Relaxed point defects in Tl2Cu2SnS4 (Ibam)

Each is one defect in a periodic cell, named by the atoms that it adds and removes. Nearby atoms may have rearranged, and its site needn't be the most stable one. Unless it was free, the lattice is the bulk crystal's, which may come from another functional.

One S vacancy (Cu12S23Sn6Tl12, charge -2), loosely relaxed in r2SCAN+rVV10:
53
Lattice="0 11.3517 0 7.8975 5.6759 -6.7381 -7.8975 5.6759 -6.7381" pbc="T T T"
S -1.083 10.139 -11.509
S 1.492 18.564 -11.542
S -1.327 15.409 -11.417
Sn 0.534 11.782 -10.305
Sn 3.278 16.981 -10.255
Cu -2.543 8.973 -10.227
Cu 0.07 19.769 -10.202
Sn -2.581 17.013 -10.111
Cu -2.67 13.772 -9.96
Cu 2.47 13.861 -10.046
Cu 2.656 8.622 -9.909
Cu -0.095 14.54 -9.716
S -1.368 18.614 -8.771
S -4.079 9.842 -8.725
S 1.237 9.981 -8.69
S 3.958 12.796 -8.692
S -3.885 15.49 -8.747
S 1.584 15.586 -8.697
S -1.166 12.718 -8.622
S 3.931 7.436 -8.219
Tl 1.215 6.911 -6.982
Tl -1.36 9.963 -6.922
Tl -3.85 12.637 -6.875
Tl -4.015 6.841 -6.827
Tl 3.779 10.054 -6.805
Tl 1.405 12.811 -6.771
Tl -1.229 15.483 -6.756
Tl 4.022 15.697 -6.722
Tl 6.423 7.148 -6.575
Tl -6.789 10.275 -6.553
Tl 6.692 13.062 -6.585
Tl -6.413 15.441 -6.543
S -4.445 9.062 -5.189
S -1.364 7.006 -4.929
S 1.353 4.108 -4.792
S 1.148 9.895 -4.84
S -3.899 4.116 -4.707
S 3.818 7.137 -4.742
S -1.368 12.854 -4.721
S 4.107 12.921 -4.738
Cu -2.766 8.846 -3.698
Cu -0.111 8.221 -3.49
Cu 2.587 8.811 -3.483
Sn 2.53 5.65 -3.366
Sn -2.63 5.69 -3.378
Sn -0.065 11.337 -3.356
Cu -0.041 3.105 -3.272
Cu 2.608 13.832 -3.282
Cu -2.642 13.873 -3.148
S -1.47 9.792 -2.129
S 1.323 7.234 -1.992
S -1.344 4.326 -1.88
S 1.15 12.801 -1.891

One Cu vacancy (Cu11S24Sn6Tl12, charge -1), loosely relaxed in r2SCAN+rVV10:
53
Lattice="0 11.3517 0 7.8975 5.6759 -6.7381 -7.8975 5.6759 -6.7381" pbc="T T T"
S 1.343 12.775 -11.655
S -1.235 9.963 -11.501
S -1.492 15.408 -11.518
S 1.37 18.49 -11.487
Sn -2.612 17.021 -10.175
Cu -2.643 8.86 -10.092
Cu 2.632 8.862 -10.107
Sn -0.019 11.557 -10.118
Cu -2.613 13.861 -10.081
Cu 2.562 13.904 -10.12
Sn 2.655 17.025 -10.05
Cu 0.02 19.721 -10.108
S 1.243 10.007 -8.726
S 4.058 12.837 -8.736
S 1.472 15.467 -8.684
S -3.922 15.671 -8.665
S -1.363 18.507 -8.74
S -4.088 9.841 -8.63
S -1.358 12.765 -8.557
S 3.845 18.591 -8.644
Tl -1.213 15.501 -6.984
Tl -1.358 9.984 -6.868
Tl 6.467 6.989 -6.773
Tl -3.927 7.072 -6.819
Tl 1.411 12.711 -6.759
Tl 6.682 12.731 -6.823
Tl 1.215 7.035 -6.7
Tl 3.935 9.965 -6.725
Tl -3.963 12.692 -6.681
Tl 3.959 15.618 -6.728
Tl -6.493 15.678 -6.591
Tl -6.744 9.859 -6.472
S -3.801 4.129 -4.844
S 1.352 4.193 -4.814
S 3.837 7.11 -4.759
S -1.376 7.164 -4.825
S 1.275 9.853 -4.82
S -3.979 9.956 -4.815
S -1.229 12.795 -4.796
S 4.05 12.881 -4.839
Cu -0.015 3.094 -3.36
Sn -2.606 5.652 -3.414
Cu -0.002 8.244 -3.378
Cu -2.629 8.805 -3.395
Sn 0.031 11.315 -3.373
Cu -2.605 13.882 -3.359
Cu 2.637 13.884 -3.375
Sn 2.565 5.643 -3.327
Cu 2.687 8.787 -3.35
S -1.353 4.238 -1.918
S 1.393 7.204 -1.919
S -1.251 9.887 -1.918
S 1.229 12.832 -1.937

One Tl vacancy (Cu12S24Sn6Tl11, charge -1), relaxed in r2SCAN+rVV10:
53
Lattice="0 11.3517 0 7.8975 5.6759 -6.7381 -7.8975 5.6759 -6.7381" pbc="T T T"
S -1.2 9.828 -11.565
S 1.206 12.837 -11.554
S -1.366 15.551 -11.529
S 1.387 18.555 -11.493
Cu -2.651 8.844 -10.13
Sn -0.034 11.354 -10.117
Cu -2.661 13.915 -10.115
Cu 2.625 13.868 -10.115
Cu 0.01 14.457 -10.086
Sn -2.618 17.045 -10.107
Sn 2.615 16.992 -10.135
Cu 2.603 8.79 -10.032
Cu -0.021 19.593 -10.028
S -4.05 9.856 -8.667
S -1.277 12.818 -8.669
S 4.033 12.862 -8.655
S -3.884 15.574 -8.685
S 1.367 15.573 -8.651
S 3.867 18.473 -8.683
S 1.238 9.944 -8.627
S -1.423 18.518 -8.627
Tl -4.133 7.225 -6.769
Tl 6.613 7.244 -6.778
Tl 6.899 12.445 -6.753
Tl 1.388 12.765 -6.777
Tl 1.269 7.031 -6.749
Tl -1.392 9.964 -6.732
Tl 3.914 9.957 -6.717
Tl -3.982 12.582 -6.749
Tl -1.312 15.639 -6.723
Tl -6.482 15.69 -6.72
Tl 4.108 15.658 -6.741
S 1.249 9.886 -4.852
S -3.892 4.169 -4.779
S 1.385 4.191 -4.825
S -1.414 7.135 -4.834
S 3.878 7.099 -4.805
S -4.041 9.82 -4.805
S -1.262 12.792 -4.812
S 4.051 12.82 -4.845
Cu -0.036 3.13 -3.401
Sn -2.669 5.689 -3.371
Cu -0.011 8.225 -3.438
Cu -2.591 8.849 -3.356
Cu 2.641 8.811 -3.405
Sn 0.019 11.343 -3.371
Cu -2.633 13.901 -3.37
Cu 2.654 13.878 -3.408
Sn 2.588 5.653 -3.345
S 1.409 7.224 -1.967
S 1.217 12.878 -1.961
S -1.38 4.227 -1.944
S -1.188 9.869 -1.905

One Sn vacancy (Cu12S24Sn5Tl12, charge -4), loosely relaxed in r2SCAN+rVV10:
53
Lattice="0 11.3517 0 7.8975 5.6759 -6.7381 -7.8975 5.6759 -6.7381" pbc="T T T"
S 1.321 12.949 -11.737
S -1.306 21.13 -11.722
S -1.439 15.432 -11.35
S 1.441 18.598 -11.384
Cu -2.549 13.599 -10.207
Cu 0.037 8.717 -10.118
Cu 2.598 9.026 -10.14
Cu 2.595 13.668 -10.069
Cu 0.032 13.979 -10.093
Sn -2.75 17.029 -10.107
Sn 2.75 17.022 -10.115
Cu -2.536 9.127 -10.011
S -1.451 18.631 -8.861
S 1.448 15.453 -8.828
S -4.185 9.844 -8.729
S 4.175 12.9 -8.724
S 1.322 9.763 -8.477
S -1.322 12.931 -8.496
S -4.045 15.797 -8.504
S 4.005 18.304 -8.523
Tl -1.32 10.199 -7.203
Tl 1.379 12.507 -7.241
Tl 1.145 7.17 -6.985
Tl -1.209 15.508 -6.992
Tl 3.883 9.816 -6.769
Tl -3.889 12.844 -6.82
Tl -3.994 7.232 -6.693
Tl 4.028 15.568 -6.661
Tl -6.75 9.873 -6.498
Tl 6.683 12.884 -6.482
Tl 6.585 6.843 -6.273
Tl -6.509 15.888 -6.235
S -3.885 10.083 -4.967
S 3.856 12.583 -4.973
S 1.344 4.131 -4.854
S -3.723 4.126 -4.751
S -1.35 7.184 -4.829
S 3.714 7.182 -4.758
S 1.255 9.817 -4.755
S -1.245 12.82 -4.785
Cu -2.687 8.871 -3.496
Cu 2.729 13.867 -3.513
Cu -0.03 3.061 -3.395
Sn -2.484 5.673 -3.366
Sn 2.415 5.675 -3.375
Sn 0.028 11.35 -3.37
Cu -0.033 8.291 -3.344
Cu -2.68 13.82 -3.263
Cu 2.726 8.833 -3.223
S -1.259 9.88 -1.966
S 1.253 12.882 -1.982
S -1.357 4.149 -1.905
S 1.34 7.211 -1.89

One interstitial S atom (Cu12S25Sn6Tl12, charge -2), loosely relaxed in r2SCAN+rVV10:
55
Lattice="0 11.3517 0 7.8975 5.6759 -6.7381 -7.8975 5.6759 -6.7381" pbc="T T T"
S 1.39 18.352 -11.586
S -1.271 9.905 -11.505
S 1.286 12.917 -11.479
S -1.522 15.364 -11.482
Cu 2.641 8.763 -10.387
Cu 0.031 19.57 -10.253
Sn 0.034 11.381 -10.115
Cu 0.071 14.562 -10.082
Sn -2.654 17.03 -10.147
Sn 2.755 17.009 -10.146
Cu -2.704 8.962 -10.024
Cu 2.681 13.931 -10.017
Cu -2.613 13.971 -9.801
S 4.024 18.642 -8.992
S 1.315 9.791 -8.846
S -1.42 18.567 -8.782
S 4.107 12.822 -8.693
S 1.498 15.604 -8.668
S -4.233 9.798 -8.577
S -1.085 12.847 -8.563
S -3.905 15.661 -8.63
Tl -3.976 12.625 -6.956
Tl 6.616 7.064 -6.859
Tl -4.047 7.202 -6.907
Tl 1.012 7.106 -6.816
Tl -1.492 9.995 -6.846
Tl 6.648 12.754 -6.777
Tl -1.191 15.623 -6.792
Tl 3.82 9.967 -6.74
Tl 1.493 12.639 -6.714
Tl -6.555 15.878 -6.725
Tl -6.747 9.927 -6.595
Tl 4.034 15.502 -6.639
S 3.809 7.013 -6.083
S 1.403 15.234 -5.222
S -1.154 12.575 -5.044
S -3.82 15.55 -4.989
S -3.995 9.793 -4.866
S 1.331 9.658 -4.773
S 4.033 12.826 -4.828
S -1.327 7.131 -4.715
S 3.836 6.829 -4.021
Cu -2.519 13.873 -3.858
Cu 0.012 3.108 -3.571
Sn 0.065 11.239 -3.455
Cu 2.676 14.128 -3.528
Sn -2.677 5.599 -3.411
Cu -2.566 8.786 -3.376
Cu 0.015 8.068 -3.194
Sn 1.666 5.506 -3.102
Cu 2.576 8.633 -3.136
S -1.393 4.06 -2.065
S 1.283 12.852 -2.148
S -1.369 10.056 -1.934
S 1.299 7.736 -1.371

One interstitial Cu atom (Cu13S24Sn6Tl12, charge +1), relaxed in r2SCAN+rVV10:
55
Lattice="0 11.3517 0 7.8975 5.6759 -6.7381 -7.8975 5.6759 -6.7381" pbc="T T T"
S -1.32 9.777 -11.56
S -1.387 15.538 -11.565
S 1.211 12.702 -11.502
S 1.429 18.53 -11.529
Cu -2.706 13.942 -10.156
Cu -2.7 8.768 -10.056
Cu 2.604 8.791 -10.122
Sn -0.282 11.354 -10.112
Cu 2.679 11.352 -10.106
Cu 2.593 13.919 -10.097
Cu -0.02 14.501 -10.087
Sn -2.611 17.028 -10.111
Sn 2.68 17.03 -10.11
Cu -0.01 19.56 -10.114
S 1.203 9.997 -8.719
S 4.072 12.753 -8.706
S -1.326 12.925 -8.656
S 1.426 15.531 -8.688
S -3.897 15.595 -8.66
S -1.39 18.515 -8.654
S 3.864 18.592 -8.701
S -4.043 9.901 -8.64
Tl -3.999 7.022 -6.766
Tl 6.428 6.997 -6.818
Tl 1.301 7.168 -6.756
Tl -3.928 12.843 -6.775
Tl -1.174 15.707 -6.795
Tl -6.596 9.861 -6.716
Tl -1.47 10.031 -6.662
Tl 3.901 10.006 -6.715
Tl 1.352 12.738 -6.736
Tl 6.726 12.678 -6.682
Tl 3.973 15.54 -6.701
Tl -6.55 15.644 -6.742
S 1.403 4.179 -4.816
S -3.819 4.277 -4.775
S 3.861 7.122 -4.837
S -1.296 7.202 -4.844
S -4.031 9.795 -4.779
S 1.257 9.896 -4.833
S -1.234 12.801 -4.837
S 4.006 12.789 -4.819
Cu 0.027 3.085 -3.388
Sn -2.381 5.681 -3.372
Sn 2.612 5.675 -3.369
Cu -2.57 8.811 -3.359
Cu 2.629 8.823 -3.368
Sn 0.019 11.351 -3.37
Cu -2.573 13.896 -3.386
Cu 2.632 13.876 -3.369
Cu 0.028 8.276 -3.345
S -1.302 4.157 -1.895
S 1.4 7.17 -1.923
S -1.239 9.908 -1.901
S 1.25 12.811 -1.908

One interstitial Tl atom (Cu12S24Sn6Tl13, charge +3), loosely relaxed in r2SCAN+rVV10:
55
Lattice="0 11.3517 0 7.8975 5.6759 -6.7381 -7.8975 5.6759 -6.7381" pbc="T T T"
S -1.314 15.508 -11.541
S 1.252 18.403 -11.483
S -1.3 9.994 -11.306
S 1.201 12.837 -11.276
Cu -2.53 13.889 -10.163
Sn -2.468 17.068 -10.104
Sn 2.641 17.052 -10.067
Cu 2.713 13.906 -10.004
Cu 0.058 14.609 -10.013
Cu 0.064 19.612 -9.966
Cu -2.622 8.815 -9.928
Cu 2.797 8.931 -9.827
Sn -0.136 11.46 -9.762
S -3.744 15.493 -8.774
S -1.422 7.22 -8.557
S -4.089 9.925 -8.618
S 4.106 12.835 -8.572
S 1.455 15.578 -8.551
S 3.91 18.542 -8.648
S 1.218 9.863 -8.53
S -1.319 13.018 -8.459
Tl -4.102 7.083 -6.762
Tl -4.017 12.681 -6.751
Tl 1.273 7.126 -6.746
Tl -6.71 9.938 -6.697
Tl 3.94 10.087 -6.713
Tl 1.46 12.832 -6.671
Tl 4.026 15.737 -6.701
Tl 6.609 7.002 -6.641
Tl -1.495 9.976 -6.641
Tl 6.588 13.052 -6.607
Tl -1.16 15.749 -6.624
Tl -6.317 15.79 -5.401
S -1.387 12.788 -4.997
S -1.523 7.169 -4.888
S 1.435 4.099 -4.837
S 3.884 7.143 -4.767
S -4.09 9.819 -4.761
S 1.118 9.853 -4.808
S -3.699 4.083 -4.689
S 4.097 12.865 -4.729
Cu 2.952 9.094 -3.85
Cu 0.082 8.141 -3.61
Sn -0.15 11.475 -3.463
Sn 2.566 5.672 -3.389
Cu -2.549 8.807 -3.424
Sn -2.55 5.709 -3.279
Cu -2.438 13.836 -3.301
Cu 2.713 13.899 -3.264
Cu 0.164 3.204 -3.216
S 0.952 6.772 -2.005
S -1.384 10.026 -1.971
S 1.211 12.781 -1.971
S -1.403 4.079 -1.905
Tl 1.441 9.416 -1.428

One interstitial Tl atom (Cu12S24Sn6Tl13, charge +1), loosely relaxed in r2SCAN+rVV10:
55
Lattice="0 11.3517 0 7.8975 5.6759 -6.7381 -7.8975 5.6759 -6.7381" pbc="T T T"
S 1.179 12.812 -11.685
S -1.278 9.86 -11.589
S -1.382 15.53 -11.498
S 1.386 18.484 -11.543
Cu 2.623 13.85 -10.304
Cu 2.645 8.76 -10.183
Sn -0.047 11.384 -10.186
Cu -0.002 14.372 -10.122
Sn 2.629 16.96 -10.149
Sn -2.568 17.069 -10.086
Cu 0.03 19.658 -10.142
Cu -2.638 8.919 -10.049
Cu -2.612 13.977 -9.931
S 1.289 9.967 -8.794
S 4.022 12.904 -8.763
S 3.98 18.448 -8.837
S 1.447 15.401 -8.744
S -1.397 18.641 -8.704
S -4.018 9.914 -8.579
S -1.207 12.776 -8.599
S -3.833 15.641 -8.6
Tl 0.439 6.019 -6.78
Tl -3.943 7.136 -6.756
Tl 6.434 7.115 -6.778
Tl 4.279 10.539 -6.763
Tl -3.985 12.577 -6.775
Tl 1.411 12.655 -6.754
Tl 4.012 15.608 -6.769
Tl 2.404 8.184 -6.702
Tl -6.741 9.959 -6.744
Tl -1.243 9.96 -6.691
Tl 6.79 12.962 -6.749
Tl -1.574 15.113 -6.702
Tl -6.445 15.728 -6.689
S -4.029 9.839 -4.885
S 1.508 4.054 -4.776
S -3.85 4.22 -4.835
S -1.36 7.269 -4.779
S -1.204 12.734 -4.838
S 4.077 12.864 -4.785
S 1.363 9.963 -4.672
S 4.065 7.069 -4.649
Cu -2.559 13.954 -3.484
Cu 0.016 3.067 -3.42
Sn 2.635 5.644 -3.353
Sn -2.608 5.73 -3.422
Cu -2.626 8.91 -3.355
Cu -0.005 8.368 -3.333
Sn 0.068 11.419 -3.274
Cu 2.73 13.869 -3.267
Cu 2.645 8.809 -3.167
S -1.368 4.214 -2.025
S 1.385 7.167 -1.962
S -1.251 9.941 -1.894
S 1.266 1.567 -1.831

One interstitial Sn atom (Cu12S24Sn7Tl12, charge +4), loosely relaxed in r2SCAN+rVV10:
55
Lattice="0 11.3517 0 7.8975 5.6759 -6.7381 -7.8975 5.6759 -6.7381" pbc="T T T"
S -1.287 21.059 -11.688
S -1.367 15.513 -11.558
S 1.448 18.515 -11.559
S 1.051 12.698 -11.421
Cu -0.034 19.529 -10.193
Cu 2.579 8.641 -10.11
Cu -2.675 8.799 -10.125
Sn -0.737 11.346 -10.108
Sn 2.607 11.347 -10.11
Cu -2.684 13.921 -10.086
Cu 2.565 14.07 -10.116
Sn -2.577 17.031 -10.109
Sn 2.684 17.028 -10.108
Cu -0.045 14.53 -10.021
S 1.049 9.999 -8.792
S 4.136 12.721 -8.779
S -3.969 9.92 -8.668
S 1.439 15.543 -8.658
S -3.877 15.597 -8.667
S -1.366 18.545 -8.661
S 3.835 18.6 -8.673
S -1.295 12.991 -8.534
Tl -6.527 15.573 -6.95
Tl 6.392 6.895 -6.898
Tl -4.014 7.087 -6.946
Tl -1.121 15.806 -6.867
Tl -6.545 9.878 -6.786
Tl -3.936 12.872 -6.815
Tl 1.353 7.162 -6.685
Tl 3.96 15.524 -6.661
Tl -1.509 10.138 -6.577
Tl 6.775 12.581 -6.609
Tl 3.887 9.945 -6.527
Tl 1.371 12.81 -6.527
S -1.298 7.249 -4.948
S 1.376 4.204 -4.798
S 3.94 7.099 -4.807
S -4.058 9.785 -4.805
S 1.236 9.9 -4.834
S -1.264 12.841 -4.815
S 4.025 12.791 -4.811
S -3.75 4.306 -4.702
Cu -2.534 8.83 -3.464
Sn -2.019 5.679 -3.371
Sn 2.631 5.677 -3.371
Cu 0.04 8.233 -3.396
Cu 2.64 8.845 -3.39
Sn -0.017 11.35 -3.372
Cu 0.044 3.124 -3.342
Cu -2.531 13.871 -3.273
Cu 2.645 13.858 -3.345
S 1.372 7.147 -1.944
S -1.264 9.861 -1.925
S 1.229 12.807 -1.907
S -1.3 4.1 -1.794

One interstitial Sn atom (Cu12S24Sn7Tl12, charge +2), loosely relaxed in r2SCAN+rVV10:
55
Lattice="0 11.3517 0 7.8975 5.6759 -6.7381 -7.8975 5.6759 -6.7381" pbc="T T T"
S -1.268 9.864 -11.618
S 1.207 12.797 -11.623
S -1.354 15.562 -11.506
S 1.376 18.506 -11.516
Cu 2.459 8.918 -10.364
Cu 2.633 13.871 -10.27
Sn -0.047 11.347 -10.169
Cu -0.071 19.628 -10.172
Cu -2.658 8.901 -10.119
Cu -2.642 13.967 -10.096
Cu -0.005 14.381 -10.107
Sn 2.584 16.989 -10.106
Sn -2.601 17.058 -10.092
S -4.044 9.938 -8.679
S 1.254 9.91 -8.733
S -1.287 12.786 -8.686
S 4.02 12.889 -8.749
S 1.402 15.432 -8.698
S -3.858 15.583 -8.658
S 4.005 18.333 -8.656
S -1.447 18.638 -8.682
Tl 0.509 6.195 -6.779
Tl 6.571 7.124 -6.774
Tl -3.994 7.162 -6.79
Sn 2.598 8.179 -6.773
Tl -6.715 9.947 -6.762
Tl 4.372 10.549 -6.778
Tl -4.014 12.603 -6.81
Tl 1.394 12.635 -6.783
Tl 6.812 12.99 -6.768
Tl 4.041 15.554 -6.797
Tl -6.429 15.761 -6.752
Tl -1.343 10.005 -6.708
Tl -1.511 15.136 -6.736
S -1.417 7.276 -4.853
S 1.449 15.414 -4.858
S -3.817 4.153 -4.83
S 3.986 7.068 -4.804
S -4.06 9.876 -4.83
S 1.308 9.92 -4.818
S -1.317 12.759 -4.777
S 4.052 12.842 -4.816
Cu -0.041 3.06 -3.503
Sn -2.62 5.734 -3.453
Sn 2.552 5.648 -3.426
Cu -0.051 8.34 -3.399
Sn 0.063 11.382 -3.354
Cu 2.616 8.844 -3.299
Cu -2.643 8.917 -3.34
Cu -2.684 13.94 -3.337
Cu 2.697 13.877 -3.323
S -1.343 4.242 -2.053
S 1.373 7.2 -2.026
S -1.215 9.923 -1.925
S 1.258 12.889 -1.91

S in place of one Cu atom (Cu11S25Sn6Tl12, charge +1), loosely relaxed in r2SCAN+rVV10:
54
Lattice="0 11.3517 0 7.8975 5.6759 -6.7381 -7.8975 5.6759 -6.7381" pbc="T T T"
S -1.167 9.818 -11.602
S 1.283 12.78 -11.591
S 1.358 18.449 -11.512
S -1.258 15.534 -11.254
Cu 2.761 13.856 -10.265
Cu -2.592 8.843 -10.158
Sn 2.78 17.057 -10.171
Cu 2.584 8.821 -10.059
Sn -0.035 11.397 -10.144
Sn -2.792 17.154 -10.054
Cu 0.004 19.608 -10.101
Cu -2.61 13.837 -10.044
S -0.493 14.77 -9.508
S -4.084 9.754 -8.73
S 1.208 9.928 -8.662
S 4.038 12.857 -8.667
S -3.938 15.552 -8.706
S 1.604 15.592 -8.655
S -1.414 18.526 -8.674
S 3.881 18.565 -8.667
S -1.618 12.376 -8.612
Tl 6.568 7.105 -6.876
Tl 6.737 12.855 -6.885
Tl 1.237 7 -6.778
Tl -1.411 9.839 -6.801
Tl -6.577 9.919 -6.791
Tl 3.754 10.043 -6.799
Tl 1.254 12.778 -6.771
Tl 4.108 15.729 -6.68
Tl -6.483 15.769 -6.717
Tl -3.989 7.063 -6.636
Tl -3.985 12.877 -6.635
Tl -1.323 15.664 -6.582
S 4.033 12.779 -4.991
S 1.22 9.834 -4.889
S -3.954 9.87 -4.879
S -3.887 4.184 -4.757
S 1.41 4.201 -4.844
S -1.368 7.084 -4.792
S 3.908 7.147 -4.825
S -1.242 12.82 -4.803
Cu 2.638 8.804 -3.46
Cu 2.706 13.848 -3.494
Cu 0.041 3.117 -3.37
Sn 2.643 5.659 -3.376
Cu 0.032 8.198 -3.401
Cu -2.552 8.788 -3.448
Sn 0.032 11.318 -3.414
Sn -2.626 5.656 -3.31
Cu -2.564 13.925 -3.321
S -1.234 9.878 -1.952
S 1.298 12.803 -2.011
S -1.333 4.2 -1.889
S 1.447 7.175 -1.946

Cu in place of one S atom (Cu13S23Sn6Tl12, charge +1), relaxed in r2SCAN+rVV10:
54
Lattice="0 11.3517 0 7.8975 5.6759 -6.7381 -7.8975 5.6759 -6.7381" pbc="T T T"
S -1.078 10.03 -11.524
S -1.273 15.444 -11.519
S 1.36 18.592 -11.537
Cu 1.858 13.572 -11.285
Sn 0.366 11.697 -10.366
Cu -2.56 8.879 -10.192
Sn 2.526 17.029 -10.175
Cu 2.651 8.816 -10.063
Sn -2.519 16.998 -10.134
Cu -2.675 13.848 -10.048
Cu 0.027 19.754 -10.021
Cu -0.113 14.542 -9.802
Cu 2.861 14.189 -9.088
S 1.279 10.052 -8.75
S 3.847 18.477 -8.78
S -4.048 9.857 -8.715
S -1.185 12.753 -8.712
S -3.861 15.567 -8.708
S -1.38 18.538 -8.672
S 1.32 15.699 -8.526
S 4.097 12.58 -8.392
Tl -6.74 9.776 -7.034
Tl -1.339 10.007 -7.043
Tl -4.038 6.891 -6.885
Tl -3.901 12.753 -6.933
Tl -6.62 15.491 -6.863
Tl 6.361 6.942 -6.764
Tl 3.798 9.869 -6.81
Tl 1.237 7.105 -6.747
Tl 6.738 12.616 -6.683
Tl 1.31 12.67 -6.664
Tl -1.318 15.521 -6.651
Tl 4.108 15.541 -6.565
S -1.474 7.182 -4.856
S -1.38 12.748 -4.877
S 1.386 4.12 -4.834
S -3.975 4.293 -4.846
S 3.848 7.154 -4.805
S 1.191 9.851 -4.84
S 4.127 12.854 -4.774
S -4.401 9.461 -4.708
Cu 0.014 8.183 -3.472
Cu -2.591 8.825 -3.53
Cu 0.001 3.073 -3.373
Sn 2.591 5.646 -3.418
Sn -2.665 5.694 -3.399
Cu 2.642 8.838 -3.422
Sn -0.098 11.31 -3.432
Cu -2.628 13.929 -3.403
Cu 2.654 13.836 -3.337
S -1.443 4.148 -2
S 1.341 7.124 -1.983
S -1.357 9.868 -1.973
S 1.182 12.754 -1.979

Cu in place of one Sn atom (Cu13S24Sn5Tl12, charge -3), relaxed in r2SCAN+rVV10:
54
Lattice="0 11.3517 0 7.8975 5.6759 -6.7381 -7.8975 5.6759 -6.7381" pbc="T T T"
S -1.306 9.971 -11.576
S 1.307 12.719 -11.587
S -1.399 15.432 -11.405
S 1.395 18.59 -11.425
Cu 2.68 13.82 -10.165
Cu 0.021 8.646 -10.111
Cu -2.69 8.92 -10.138
Cu 2.674 8.896 -10.069
Cu -0.016 11.355 -10.107
Cu -2.703 13.797 -10.056
Cu 0.024 14.05 -10.094
Sn -2.643 17.028 -10.113
Sn 2.661 17.028 -10.109
S 1.395 15.466 -8.788
S -1.407 18.618 -8.806
S -4.154 9.864 -8.69
S 4.146 12.88 -8.707
S 1.307 9.986 -8.633
S -1.313 12.729 -8.635
S -3.929 15.661 -8.603
S 3.893 18.429 -8.596
Tl 1.37 12.618 -7.152
Tl -1.328 10.092 -7.136
Tl -1.207 15.348 -6.95
Tl 1.179 7.333 -6.926
Tl 3.896 9.991 -6.789
Tl -3.894 12.679 -6.809
Tl -3.99 7.045 -6.685
Tl 4.013 15.705 -6.668
Tl -6.719 9.699 -6.548
Tl 6.692 13.038 -6.536
Tl 6.571 6.936 -6.34
Tl -6.523 15.768 -6.329
S -3.998 9.954 -4.883
S 3.973 12.72 -4.88
S -3.743 4.147 -4.778
S 1.35 4.15 -4.839
S -1.347 7.17 -4.833
S 3.751 7.162 -4.783
S 1.271 9.871 -4.793
S -1.27 12.808 -4.783
Cu -2.614 8.846 -3.483
Cu 2.643 13.875 -3.47
Cu -0.011 3.067 -3.37
Sn -2.521 5.677 -3.37
Sn 2.473 5.677 -3.369
Cu -0.01 8.289 -3.37
Sn 0.021 11.351 -3.369
Cu 2.636 8.831 -3.274
Cu -2.618 13.855 -3.258
S -1.273 9.9 -1.956
S 1.272 12.836 -1.952
S -1.352 4.178 -1.905
S 1.347 7.203 -1.902

Cu in place of one Sn atom (Cu13S24Sn5Tl12, charge -2, atomic moments summing to 0.9 μB), relaxed in r2SCAN+rVV10:
54
Lattice="0 11.3517 0 7.8975 5.6759 -6.7381 -7.8975 5.6759 -6.7381" pbc="T T T"
S -1.236 9.99 -11.582
S 1.227 12.737 -11.586
S 1.378 18.585 -11.458
S -1.401 15.437 -11.442
Cu -2.623 8.925 -10.164
Cu 2.614 13.84 -10.185
Cu 0.003 8.567 -10.125
Cu 0.014 11.355 -10.108
Cu 0.004 14.132 -10.093
Sn -2.623 17.029 -10.111
Sn 2.628 17.025 -10.11
Cu 2.612 8.865 -10.03
Cu -2.626 13.799 -10.039
S 1.375 15.47 -8.758
S -1.409 18.621 -8.774
S -4.105 9.859 -8.711
S 4.095 12.89 -8.732
S 1.223 9.968 -8.635
S -1.239 12.715 -8.629
S -3.894 15.636 -8.61
S 3.856 18.444 -8.605
Tl 1.383 12.621 -7.068
Tl -1.339 10.075 -7.028
Tl 1.183 7.299 -6.862
Tl -1.22 15.337 -6.881
Tl 3.898 10.028 -6.784
Tl -3.883 12.632 -6.826
Tl -3.99 7.012 -6.682
Tl 4.022 15.754 -6.656
Tl -6.715 9.734 -6.615
Tl 6.683 13.05 -6.595
Tl 6.562 6.956 -6.449
Tl -6.509 15.766 -6.41
S -4.037 9.936 -4.875
S 4.008 12.747 -4.87
S 1.369 4.155 -4.836
S -1.36 7.171 -4.823
S 3.805 7.167 -4.761
S 1.279 9.861 -4.788
S -1.27 12.808 -4.777
S -3.799 4.133 -4.746
Cu -2.617 8.847 -3.495
Cu 2.653 13.884 -3.469
Cu -0.008 3.069 -3.38
Sn -2.548 5.675 -3.37
Sn 2.503 5.677 -3.371
Cu -0.009 8.287 -3.361
Sn 0.028 11.351 -3.371
Cu 2.65 8.822 -3.274
Cu -2.618 13.849 -3.248
S -1.275 9.898 -1.966
S 1.278 12.844 -1.956
S -1.367 4.172 -1.914
S 1.365 7.196 -1.907

Tl in place of one S atom (Cu12S23Sn6Tl13, charge +1), loosely relaxed in r2SCAN+rVV10:
54
Lattice="0 11.3517 0 7.8975 5.6759 -6.7381 -7.8975 5.6759 -6.7381" pbc="T T T"
S -1.314 15.311 -11.498
S 1.358 18.648 -11.523
S -1.321 9.974 -11.421
Sn 0.339 11.47 -10.21
Sn -2.517 16.916 -10.163
Sn 2.574 17.101 -10.145
Cu -0.029 19.813 -10.081
Cu -2.681 8.796 -10.004
Cu 2.609 8.922 -10.042
Cu -2.651 13.725 -10.029
Cu -0.221 14.495 -9.693
Cu 3.016 14.195 -9.536
S -3.835 15.511 -8.686
S -1.338 18.456 -8.722
S 3.828 18.512 -8.673
S -4.154 9.815 -8.567
S -1.207 12.693 -8.604
S 1.39 15.582 -8.647
S 1.207 9.843 -8.524
S 3.945 12.557 -8.476
Tl -3.764 6.816 -7.016
Tl -1.403 9.964 -6.909
Tl -6.992 10.659 -6.93
Tl -3.819 12.69 -6.873
Tl 6.286 6.842 -6.841
Tl 3.89 9.863 -6.816
Tl 1.232 7.059 -6.724
Tl 1.326 12.631 -6.654
Tl -6.498 15.564 -6.698
Tl 6.507 13.124 -6.614
Tl -1.226 15.408 -6.648
Tl 3.911 15.537 -6.626
Tl -6.452 7.915 -5.572
S 1.263 9.884 -4.876
S 1.405 4.087 -4.78
S -3.877 4.211 -4.786
S 3.871 7.076 -4.795
S -1.483 7.204 -4.835
S -1.319 12.702 -4.778
S -4.175 9.71 -4.701
S 4.059 12.751 -4.748
Cu 0.145 8.161 -3.645
Cu -2.391 8.964 -3.577
Cu 2.756 8.847 -3.53
Cu -0.018 2.979 -3.39
Sn 2.618 5.61 -3.367
Sn 0.007 11.263 -3.357
Cu -2.668 13.895 -3.392
Sn -2.625 5.692 -3.34
Cu 2.66 13.801 -3.303
S -1.373 4.137 -1.987
S 1.417 7.273 -2.043
S -1.317 9.903 -1.869
S 1.209 12.756 -1.914
